Relaxed crystal structures

Eu2OsH6 (Fm-3m), relaxed in r2SCAN:
{"group": "Fm-3m", "cell": {"a": 7.501}, "sites": [["Eu", "8c", 0.25, 0.25, 0.25], ["Os", "4a", 0, 0, 0], ["H", "24e", 0.2302, 0, 0]]}

Eu2MgH6 (P-3m1), relaxed in HSE06:
{"group": "P-3m1", "cell": {"a": 5.417, "c": 4.123}, "sites": [["Eu", "2d", "1/3", "2/3", 0.2608], ["Mg", "1a", 0, 0, 0], ["H", "6i", 0.1789, 0.8211, 0.7634]]}

MnPd5H4 (Cmmm), relaxed in r2SCAN:
{"group": "Cmmm", "cell": {"a": 3.958, "b": 12.756, "c": 3.968}, "sites": [["Mn", "2a", 0, 0, 0], ["Pd", "2c", 0.5, 0, 0.5], ["Pd", "4i", 0, 0.3404, 0], ["Pd", "4j", 0, 0.1614, 0.5], ["H", "4i", 0, 0.1722, 0], ["H", "4j", 0, 0.3529, 0.5]]}

CeMnH4 (Cmcm), relaxed in r2SCAN:
{"group": "Cmcm", "cell": {"a": 3.671, "b": 12.049, "c": 4.996}, "sites": [["Ce", "4c", 0, 0.3685, 0.25], ["Mn", "4c", 0, 0.0946, 0.25], ["H", "4a", 0, 0, 0], ["H", "4c", 0, 0.5899, 0.25], ["H", "8f", 0, 0.1908, 0.0201]]}

K2LiMnH6 (P-3m1), relaxed in r2SCAN:
{"group": "P-3m1", "cell": {"a": 5.662, "c": 4.844}, "sites": [["K", "2d", "1/3", "2/3", 0.2703], ["Li", "1a", 0, 0, 0], ["Mn", "1b", 0, 0, 0.5], ["H", "6i", 0.1367, 0.8633, 0.7043]]}

K2LiMnH6 (Fm-3m), relaxed in r2SCAN:
{"group": "Fm-3m", "cell": {"a": 7.776}, "sites": [["K", "8c", 0.25, 0.25, 0.25], ["Li", "4b", 0.5, 0.5, 0.5], ["Mn", "4a", 0, 0, 0], ["H", "24e", 0.217, 0, 0]]}
